Relaxed structures: Pnnm CuSe2(101) on Pm-3m ScPd3(100)

2 cells of CuSe2(101) on 5 of ScPd3(100), with [11-1] along [012]; the film is strained by +1.2% and +0.4% in the plane and −0.8% along its normal. The learned potential PET-MAD placed the film on the substrate, for up to three pairs of terminations. DFT then relaxed up to 6 Å on each side of the interface, with the rest of the substrate held and the rest of the film rigid, and the same atoms of each slab alone.

The interface (16 Cu, 45 Pd, 15 Sc and 32 Se atoms), relaxed in r2SCAN+rVV10:
108
Lattice="3.9657 7.9315 0 -7.9315 3.9657 0 0 0 35.84" pbc="T T F"
Pd -3.967 1.983 6.726
Pd -0.001 1.983 6.726
Pd -5.951 3.967 6.726
Pd -1.985 3.967 6.726
Pd 1.98 3.967 6.726
Pd -3.967 5.949 6.726
Pd -0.001 5.949 6.726
Pd -1.985 7.932 6.726
Pd 1.98 7.932 6.726
Pd -3.967 9.915 6.726
Sc 0 0.001 8.582
Sc -3.965 3.966 8.582
Sc 0 3.967 8.582
Sc -3.965 7.932 8.582
Sc 0 7.932 8.582
Pd -1.984 1.985 8.655
Pd -5.95 5.95 8.655
Pd -1.984 5.95 8.655
Pd 1.982 5.95 8.655
Pd -1.984 9.916 8.655
Pd -3.966 1.983 10.615
Pd 0 1.983 10.615
Pd -5.95 3.966 10.615
Pd -1.984 3.966 10.615
Pd 1.982 3.966 10.615
Pd -3.966 5.949 10.615
Pd 0 5.949 10.615
Pd -1.984 7.932 10.615
Pd 1.982 7.932 10.615
Pd -3.966 9.915 10.615
Sc -3.981 3.967 12.547
Sc 0.011 3.952 12.518
Pd -2.002 1.927 12.559
Sc -7.906 3.987 12.583
Pd -5.931 5.953 12.591
Pd -2.012 5.98 12.58
Pd 2.035 5.969 12.571
Sc -3.972 7.916 12.581
Sc 0.019 7.937 12.558
Pd -1.981 9.926 12.591
Pd -1.974 3.932 14.355
Pd 0.054 5.918 14.44
Pd -0.031 1.964 14.494
Pd -5.909 7.949 14.498
Pd -1.908 7.937 14.538
Pd -3.967 2.006 14.561
Pd -5.965 4.006 14.59
Pd -4.008 5.918 14.637
Pd 1.961 7.876 14.618
Pd -3.911 9.939 14.589
Pd -1.837 5.656 16.242
Pd -1.963 2.123 16.34
Sc -3.714 8.023 16.402
Pd 1.879 5.806 16.492
Pd -6.143 6.068 16.463
Pd -1.832 10.084 16.536
Sc 3.834 7.735 16.639
Sc -0.034 7.879 16.598
Sc -4.163 4.87 17.612
Se -0.185 2.002 18.02
Se -3.742 2.285 17.982
Sc -0.204 4.672 18.129
Se -5.612 7.845 18.135
Se -2.229 6.886 18.284
Se 1.288 6.991 18.819
Se -3.059 10.34 18.755
Cu -6.929 4.578 19.691
Cu -5.008 9.507 19.899
Cu -3.257 3.404 20.044
Se -4.7 5.272 20.117
Cu -0.7 6.625 20.183
Se -1.063 4.27 20.447
Se 0.451 1.483 21.916
Se -5.055 8.29 21.898
Se -3.148 2.05 22.023
Se -1.619 7.556 22.11
Cu -5.038 5.45 22.611
Cu 0.8 7.558 22.647
Cu -1.028 3.535 22.702
Cu -3.152 9.576 22.666
Se 3.353 7.626 22.994
Se -5.055 2.957 23.11
Se 1.016 5.138 23.127
Se -2.625 5.686 23.221
Se -0.984 2.864 25.015
Se -5.412 6.232 25.021
Se 0.536 8.214 25.021
Se -2.967 8.813 25.015
Cu 1.064 4.262 25.639
Cu -2.938 6.342 25.63
Cu 3.011 8.325 25.63
Cu -0.918 10.211 25.639
Se -2.892 3.792 26.016
Se -6.386 4.342 26.015
Se -0.438 6.325 26.015
Se -4.875 9.741 26.016
Se -1.316 1.002 28.145
Se 1.139 3.557 28.146
Se -3.299 6.951 28.145
Se -0.844 9.506 28.146
Cu -2.795 3.17 28.368
Cu -6.671 4.894 28.368
Cu -0.722 6.877 28.368
Cu -4.777 9.119 28.368
Se -0.807 4.48 29.129
Se -4.3 5.044 29.128
Se 1.649 7.027 29.128
Se -2.79 10.428 29.129

The strained slab of Pnnm CuSe2(101) alone (16 Cu and 32 Se atoms), relaxed in r2SCAN+rVV10:
48
Lattice="3.9657 7.9315 0 -7.9315 3.9657 0 0 0 24" pbc="T T F"
Se -1.557 0.904 7.015
Se 0.916 3.4 7.014
Se -3.541 6.853 7.015
Se -1.067 9.349 7.013
Cu -3.082 2.755 7.719
Cu -7.126 4.97 7.718
Cu -1.178 6.954 7.718
Cu -5.065 8.704 7.718
Se -1.033 4.35 7.964
Se -4.53 4.923 7.964
Se 1.419 6.905 7.964
Se -3.016 10.3 7.964
Se 0.529 1.559 10.091
Se -2.973 2.147 10.092
Se -1.454 7.507 10.091
Se -4.954 8.097 10.092
Cu -0.975 3.653 10.452
Cu -4.904 5.52 10.454
Cu 1.045 7.502 10.454
Cu -2.958 9.603 10.452
Se -4.885 3.035 11.098
Se 1.064 5.018 11.099
Se -2.454 5.65 11.095
Se 3.495 7.633 11.095
Se -0.92 2.838 12.93
Se -5.349 6.205 12.936
Se 0.6 8.188 12.936
Se -2.903 8.787 12.93
Cu -2.874 6.316 13.545
Cu 3.075 8.298 13.545
Cu 1.128 4.236 13.554
Cu -0.855 10.185 13.554
Se -2.828 3.766 13.931
Se -6.322 4.316 13.931
Se -0.374 6.299 13.931
Se -4.811 9.715 13.931
Se -1.252 0.976 16.06
Se 1.203 3.531 16.061
Se -3.235 6.925 16.06
Se -0.78 9.479 16.061
Cu -2.731 3.144 16.283
Cu -6.607 4.868 16.283
Cu -0.659 6.851 16.283
Cu -4.714 9.093 16.283
Se -0.743 4.454 17.044
Se -4.236 5.018 17.043
Se 1.713 7.001 17.043
Se -2.726 10.402 17.044

The interface (16 Cu, 45 Pd, 15 Sc and 32 Se atoms), relaxed in r2SCAN+rVV10:
108
Lattice="3.9657 7.9315 0 -7.9315 3.9657 0 0 0 35.84" pbc="T T F"
Sc 0 0 7.123
Pd -1.988 1.98 7.127
Sc -3.965 3.966 7.123
Sc 0 3.966 7.123
Pd -5.954 5.946 7.127
Pd -1.988 5.946 7.127
Pd 1.978 5.946 7.127
Sc -3.965 7.931 7.123
Sc 0 7.931 7.123
Pd -1.988 9.912 7.127
Pd -0.002 1.98 9.044
Pd -5.949 3.965 9.044
Pd -1.983 3.965 9.044
Pd 1.983 3.965 9.044
Pd -3.967 5.946 9.044
Pd -0.001 5.946 9.044
Pd -1.983 7.931 9.044
Pd 1.982 7.931 9.044
Pd -3.967 9.912 9.044
Pd -0.001 9.912 9.044
Pd -1.984 1.984 11.036
Pd -5.949 5.95 11.036
Pd -1.983 5.95 11.036
Pd 1.982 5.95 11.036
Pd -1.984 9.915 11.036
Sc -3.966 3.964 11.058
Sc 0 3.964 11.058
Sc -3.966 7.93 11.058
Sc 0 7.93 11.058
Sc 3.966 7.93 11.058
Pd -3.961 1.987 13.017
Pd -0.007 1.984 13.012
Pd -5.953 3.96 13.002
Pd -1.985 3.955 13.018
Pd 1.983 3.965 13.002
Pd -3.961 5.932 12.997
Pd -0.005 5.949 12.999
Pd -1.978 7.937 13.005
Pd 1.976 7.948 13.006
Pd -3.974 9.922 13.013
Sc -3.964 7.908 14.922
Sc -0.025 0.025 14.967
Pd -2.009 1.996 15.027
Sc -3.996 3.974 15.023
Sc 0.032 3.963 14.968
Pd -5.941 5.914 14.962
Pd -1.965 5.931 14.967
Pd 1.957 5.977 14.958
Sc 0.004 7.924 14.994
Pd -1.979 9.937 14.964
Pd -3.986 9.918 16.842
Pd 0.096 2.021 16.909
Pd -5.918 7.924 16.867
Pd -2.04 7.852 16.88
Pd -1.905 4.033 16.96
Pd -4.013 5.932 16.95
Pd 0.009 6.026 17.024
Pd 2.022 7.997 17.008
Pd -0.054 9.847 16.994
Pd -6.021 3.938 17.118
Se 2.044 5.908 18.472
Se -3.846 3.99 18.569
Se -2.212 9.608 18.566
Se -0.519 3.337 18.911
Cu -2.183 5.879 18.919
Cu -4.029 11.45 19.244
Cu -6.066 7.154 19.376
Cu 0.021 9.185 19.535
Se -0.161 6.803 19.721
Se -3.696 7.512 19.695
Se -1.56 1.363 19.831
Se -5.982 4.796 19.794
Se -2.05 4.588 21.595
Se -4.022 10.547 21.637
Se 1.518 4.013 21.696
Se -0.474 9.979 21.766
Cu -1.945 2.062 22.233
Cu -5.98 4.076 22.199
Cu -0.062 6.031 22.163
Cu -3.928 7.991 22.158
Se -3.879 5.473 22.743
Se 2.015 7.439 22.733
Se -1.493 8.093 22.749
Se 0.532 2.165 22.761
Se -2.353 2.715 24.61
Se -5.857 3.314 24.604
Se 0.092 5.297 24.604
Se -4.336 8.664 24.61
Cu 0.122 2.825 25.219
Cu -3.808 4.712 25.228
Cu 2.14 6.694 25.228
Cu -1.861 8.774 25.219
Se -7.764 4.242 25.605
Se -1.816 6.225 25.605
Se -5.31 6.775 25.605
Se 0.639 8.758 25.605
Se -0.24 3.435 27.734
Se -3.733 4.007 27.735
Se 2.215 5.989 27.735
Se -2.222 9.383 27.734
Cu -1.718 5.603 27.957
Cu -5.595 7.327 27.957
Cu 0.354 9.31 27.957
Cu -3.701 11.551 27.957
Se -1.241 1.528 28.717
Se -5.679 4.929 28.718
Se 0.269 6.912 28.718
Se -3.224 7.477 28.717
